Relaxed point defects in Fe4Pt (I4/m)

Each is one defect in a periodic cell, named by the atoms that it adds and removes. Nearby atoms may have rearranged, and its site needn't be the most stable one. Unless it was free, the lattice is the bulk crystal's, which may come from another functional.

One interstitial H atom (Fe32HPt8, net moment 95.1 μB), relaxed in r2SCAN with the lattice free:
41
Lattice="0 13.2287 0 0 -19.843 5.8077 6.6143 19.843 0" pbc="T T T"
Fe 2.611 11.972 0.002
Pt 0.016 13.229 0.003
Fe 4.011 14.483 0.002
Fe 1.263 15.839 0
Fe 5.359 23.845 0
Pt 6.606 26.455 0.003
Fe 0.694 -2.055 1.448
Fe 0.7 4.566 1.446
Fe 2.055 7.313 1.445
Pt 3.312 9.908 1.443
Fe 4.567 12.521 1.449
Fe 2.055 13.934 1.449
Fe 5.928 15.282 1.448
Pt 3.309 16.547 1.443
Fe 4.567 19.142 1.445
Fe 5.922 21.89 1.446
Pt 0.014 -6.612 2.898
Fe 1.264 -4.007 2.901
Fe 2.575 -1.31 2.875
Fe 1.258 2.616 2.901
Fe 2.613 5.36 2.899
Fe 4.008 7.866 2.899
Fe 5.364 10.611 2.901
Fe 4.047 14.537 2.875
Fe 5.358 17.234 2.901
Pt 6.607 19.839 2.898
H 3.311 -0.001 3.627
Fe 0.703 -8.662 4.352
Fe 2.058 -5.918 4.355
Pt 3.314 -3.319 4.356
Fe 0.694 -2.054 4.353
Fe 4.62 -0.737 4.379
Fe 2.002 0.735 4.379
Pt 3.308 3.317 4.356
Fe 4.564 5.916 4.355
Fe 5.919 8.66 4.353
Fe 5.928 15.281 4.353
Fe 1.257 -10.613 5.806
Fe 5.365 -2.618 5.806
Fe 2.605 -1.257 5.805
Fe 4.017 1.255 5.805

One interstitial C atom (CFe60Pt15, net moment 177.2 μB), relaxed in r2SCAN with the lattice free:
76
Lattice="0 0 -8.6995 3.2806 9.8815 13.0492 9.987 -3.3421 -13.0492" pbc="T T T"
Fe 9.265 -1.298 -17.405
Fe 7.368 -2.114 -15.932
Fe 9.295 -1.295 -14.513
Fe 10.656 1.205 -14.513
Fe 7.368 -2.114 -13.093
Fe 8.7 0.652 -13.067
Fe 4.565 -0.662 -13.03
Fe 9.265 -1.298 -11.62
Pt 6.657 -0.042 -11.616
Fe 10.662 1.201 -11.62
Fe 12.046 3.885 -11.645
Fe 7.357 -2.088 -10.163
Fe 4.588 -0.709 -10.163
Fe 8.705 0.652 -10.163
Pt 9.977 3.237 -10.163
Pt 0.06 0.013 -8.678
Pt 6.657 -0.042 -8.71
Fe 10.662 1.201 -8.706
Fe 4.032 1.255 -8.727
Fe 7.911 2.571 -8.718
Fe 12.046 3.885 -8.681
Fe 4.565 -0.662 -7.296
Fe 2.088 0.703 -7.251
Fe 8.7 0.652 -7.259
Fe 5.949 2.021 -7.27
Pt 9.954 3.264 -7.267
Fe 7.345 4.52 -7.27
Fe 11.229 5.842 -7.262
Pt 0.017 0.008 -5.813
Pt 6.634 -0.014 -5.813
Fe 4.032 1.261 -5.813
Fe 7.905 2.57 -5.813
Fe 12.023 3.932 -5.813
Fe 5.373 3.961 -5.813
Fe 9.253 5.311 -5.813
Fe 2.088 0.703 -4.375
Fe 5.949 2.021 -4.356
Pt 3.312 3.282 -4.362
Pt 9.954 3.264 -4.36
Fe 7.345 4.52 -4.356
Fe 11.229 5.842 -4.365
Pt 0.06 0.013 -2.948
Fe 4.032 1.255 -2.899
Fe 1.258 2.603 -2.917
Fe 7.911 2.571 -2.909
Fe 5.366 3.961 -2.917
Fe 9.243 5.337 -2.883
Pt 6.564 6.551 -2.948
Fe 2.074 0.699 -1.463
Fe 5.955 2.018 -1.463
Pt 3.312 3.282 -1.463
Fe 7.316 4.517 -1.463
Fe 11.511 5.672 -1.463
Fe 4.55 5.865 -1.463
C 9.946 6.552 -1.463
Fe 8.381 7.432 -1.463
Fe 1.258 2.603 -0.01
Fe 5.366 3.961 -0.01
Fe 2.591 5.31 -0.028
Fe 9.243 5.337 -0.044
Pt 6.564 6.551 0.021
Pt 3.312 3.282 1.435
Fe 4.536 5.861 1.448
Fe 8.662 7.262 1.438
Fe 5.904 8.622 1.445
Fe 1.251 2.604 2.886
Fe 2.592 5.304 2.886
Pt 6.607 6.557 2.886
Fe 4.008 7.821 2.886
Fe 4.536 5.861 4.324
Fe 8.662 7.262 4.335
Fe 5.904 8.622 4.327
Fe 2.591 5.31 5.8
Fe 4.001 7.823 5.795
Fe 5.896 8.625 7.236
Fe 4.001 7.823 8.677

One interstitial F atom (FFe60Pt15, net moment 179.1 μB), relaxed in r2SCAN with the lattice free:
76
Lattice="0 0 -8.7704 3.3046 9.9602 13.1556 9.9001 -3.3156 -13.1556" pbc="T T T"
Fe 9.226 -1.273 -17.551
Fe 7.331 -2.029 -16.111
Fe 9.212 -1.283 -14.622
Fe 10.629 1.172 -14.622
Fe 8.659 0.669 -13.159
Fe 7.331 -2.029 -13.133
Fe 4.542 -0.635 -13.117
Fe 9.226 -1.273 -11.693
Pt 6.61 0.017 -11.692
Fe 10.621 1.211 -11.714
Fe 11.959 4.007 -11.703
Fe 7.315 -2.039 -10.237
Fe 4.553 -0.675 -10.237
Fe 8.66 0.672 -10.237
Pt 9.962 3.184 -10.237
Pt 0.026 -0.009 -8.772
Pt 6.61 0.017 -8.782
Fe 10.621 1.211 -8.759
Fe 4 1.28 -8.79
Fe 7.88 2.605 -8.766
Fe 11.959 4.007 -8.77
Fe 4.542 -0.635 -7.357
Fe 2.075 0.689 -7.317
Fe 8.659 0.669 -7.314
Fe 5.905 2.056 -7.316
Pt 9.95 3.218 -7.265
Fe 7.244 4.533 -7.265
Fe 11.227 5.948 -7.275
Pt 0.055 -0.001 -5.852
Pt 6.613 0.024 -5.852
Fe 4.004 1.277 -5.852
Fe 7.859 2.581 -5.852
Fe 5.316 3.998 -5.852
Fe 11.994 4 -5.852
Fe 9.21 5.361 -5.852
Fe 2.075 0.689 -4.386
Fe 5.905 2.056 -4.387
Pt 9.95 3.218 -4.438
Pt 3.297 3.308 -4.384
Fe 7.244 4.533 -4.438
Fe 11.227 5.948 -4.428
Fe 9.213 5.277 -3.299
Pt 6.597 6.636 -2.955
Pt 0.026 -0.009 -2.931
Fe 4 1.28 -2.913
Fe 1.272 2.578 -2.927
Fe 7.88 2.605 -2.937
Fe 5.337 4.01 -2.932
Fe 2.064 0.688 -1.466
Fe 5.917 2.064 -1.466
Pt 3.307 3.311 -1.466
Fe 7.239 4.502 -1.466
F 9.064 5.756 -1.466
Fe 4.577 5.938 -1.466
Fe 11.221 5.915 -1.466
Fe 8.59 7.642 -1.466
Fe 1.272 2.578 -0.006
Fe 5.337 4.01 -0.001
Fe 2.631 5.356 -0.007
Pt 6.597 6.636 0.023
Fe 9.213 5.277 0.366
Pt 3.297 3.308 1.452
Fe 4.548 5.929 1.462
Fe 8.655 7.377 1.484
Fe 5.912 8.693 1.47
Fe 1.274 2.595 2.919
Fe 2.629 5.353 2.919
Pt 6.591 6.637 2.919
Fe 3.998 7.892 2.919
Fe 4.548 5.929 4.375
Fe 8.655 7.377 4.353
Fe 5.912 8.693 4.368
Fe 2.631 5.356 5.845
Fe 4.013 7.895 5.842
Fe 5.931 8.686 7.304
Fe 4.013 7.895 8.766

One interstitial N atom (Fe60NPt15, net moment 178.3 μB), relaxed in r2SCAN with the lattice free:
76
Lattice="0 0 -8.7108 3.2792 9.8841 13.0662 9.9842 -3.3435 -13.0661" pbc="T T T"
Fe 9.263 -1.298 -17.429
Fe 7.359 -2.109 -15.963
Fe 9.294 -1.293 -14.532
Fe 10.653 1.203 -14.532
Fe 7.359 -2.109 -13.1
Fe 8.697 0.651 -13.084
Fe 4.56 -0.658 -13.043
Fe 12.045 3.88 -11.664
Fe 9.263 -1.298 -11.634
Pt 6.655 -0.04 -11.63
Fe 10.66 1.201 -11.635
Fe 7.355 -2.086 -10.176
Fe 4.585 -0.705 -10.176
Fe 8.702 0.653 -10.176
Pt 9.973 3.235 -10.176
Pt 0.059 0.014 -8.689
Pt 6.655 -0.04 -8.722
Fe 10.66 1.201 -8.717
Fe 4.031 1.257 -8.739
Fe 7.909 2.571 -8.729
Fe 12.045 3.88 -8.688
Fe 4.56 -0.658 -7.309
Fe 2.088 0.705 -7.261
Fe 8.697 0.651 -7.268
Fe 5.946 2.022 -7.28
Pt 9.951 3.262 -7.275
Fe 7.342 4.52 -7.278
Fe 11.231 5.841 -7.261
Pt 0.021 0.009 -5.821
Pt 6.633 -0.013 -5.821
Fe 4.031 1.263 -5.821
Fe 7.903 2.57 -5.821
Fe 12.021 3.927 -5.821
Fe 5.371 3.961 -5.821
Fe 9.251 5.309 -5.821
Fe 2.088 0.705 -4.38
Fe 5.946 2.022 -4.362
Pt 3.311 3.283 -4.368
Pt 9.951 3.262 -4.367
Fe 7.342 4.52 -4.363
Fe 11.231 5.841 -4.38
Pt 0.059 0.014 -2.953
Pt 6.562 6.552 -2.953
Fe 4.031 1.257 -2.902
Fe 1.258 2.604 -2.921
Fe 7.909 2.571 -2.913
Fe 5.364 3.962 -2.921
Fe 9.247 5.332 -2.897
Fe 2.072 0.7 -1.465
Fe 5.953 2.019 -1.465
Pt 3.311 3.283 -1.465
Fe 7.312 4.515 -1.465
Fe 11.515 5.662 -1.465
Fe 4.55 5.866 -1.465
N 9.942 6.553 -1.465
Fe 8.37 7.444 -1.465
Fe 1.258 2.604 -0.01
Fe 5.364 3.962 -0.01
Fe 2.591 5.309 -0.029
Fe 9.247 5.332 -0.034
Pt 6.562 6.552 0.022
Pt 3.311 3.283 1.437
Fe 4.534 5.861 1.45
Fe 8.654 7.265 1.45
Fe 5.9 8.624 1.449
Fe 1.25 2.605 2.89
Fe 2.591 5.303 2.89
Pt 6.6 6.557 2.89
Fe 4.005 7.822 2.89
Fe 4.534 5.861 4.33
Fe 8.654 7.265 4.33
Fe 5.9 8.624 4.331
Fe 2.591 5.309 5.809
Fe 4.001 7.826 5.804
Fe 5.896 8.628 7.245
Fe 4.001 7.826 8.687

One interstitial B atom (BFe60Pt15, net moment 177.1 μB), relaxed in r2SCAN with the lattice free:
76
Lattice="0 0 -8.7014 3.2756 9.8796 13.0521 9.9981 -3.3502 -13.0521" pbc="T T T"
Fe 9.283 -1.303 -17.416
Fe 7.388 -2.098 -15.956
Fe 9.301 -1.312 -14.516
Fe 10.663 1.187 -14.516
Fe 7.388 -2.098 -13.076
Fe 8.706 0.641 -13.07
Fe 4.567 -0.653 -13.024
Fe 12.056 3.863 -11.657
Fe 9.283 -1.303 -11.616
Pt 6.661 -0.038 -11.612
Fe 10.671 1.193 -11.623
Fe 7.367 -2.095 -10.165
Fe 4.593 -0.715 -10.165
Fe 8.714 0.65 -10.165
Pt 9.986 3.235 -10.165
Pt 0.064 0.013 -8.673
Pt 6.661 -0.038 -8.719
Fe 10.671 1.193 -8.708
Fe 4.034 1.254 -8.733
Fe 7.917 2.569 -8.719
Fe 12.056 3.863 -8.674
Fe 4.567 -0.653 -7.306
Fe 8.706 0.641 -7.261
Fe 2.092 0.703 -7.251
Fe 5.952 2.017 -7.272
Pt 9.961 3.247 -7.261
Fe 7.34 4.513 -7.265
Fe 11.23 5.834 -7.271
Pt 0.015 0.005 -5.815
Pt 6.636 -0.025 -5.814
Fe 4.035 1.261 -5.815
Fe 7.908 2.559 -5.814
Fe 12.029 3.925 -5.814
Fe 5.37 3.954 -5.815
Fe 9.256 5.305 -5.815
Fe 2.092 0.703 -4.378
Fe 5.952 2.017 -4.357
Pt 9.961 3.247 -4.368
Pt 3.312 3.28 -4.361
Fe 7.34 4.513 -4.364
Fe 11.23 5.834 -4.358
Pt 0.064 0.013 -2.956
Pt 6.56 6.547 -2.956
Fe 4.034 1.254 -2.896
Fe 1.257 2.6 -2.917
Fe 7.917 2.569 -2.91
Fe 5.367 3.959 -2.917
Fe 9.234 5.307 -2.904
Fe 2.073 0.695 -1.464
Fe 5.959 2.022 -1.464
Pt 3.312 3.28 -1.464
Fe 7.322 4.521 -1.464
Fe 11.553 5.634 -1.464
Fe 4.551 5.864 -1.464
B 9.949 6.545 -1.464
Fe 8.345 7.455 -1.464
Fe 1.257 2.6 -0.01
Fe 5.367 3.959 -0.01
Fe 2.59 5.305 -0.031
Fe 9.234 5.307 -0.024
Pt 6.56 6.547 0.028
Pt 3.312 3.28 1.433
Fe 8.668 7.255 1.43
Fe 5.901 8.62 1.446
Fe 4.532 5.856 1.45
Fe 1.254 2.606 2.887
Fe 2.589 5.299 2.887
Pt 6.609 6.555 2.887
Fe 4.01 7.816 2.887
Fe 4.532 5.856 4.323
Fe 8.668 7.255 4.343
Fe 5.901 8.62 4.327
Fe 2.59 5.305 5.805
Fe 3.999 7.82 5.797
Fe 5.89 8.624 7.238
Fe 3.999 7.82 8.678
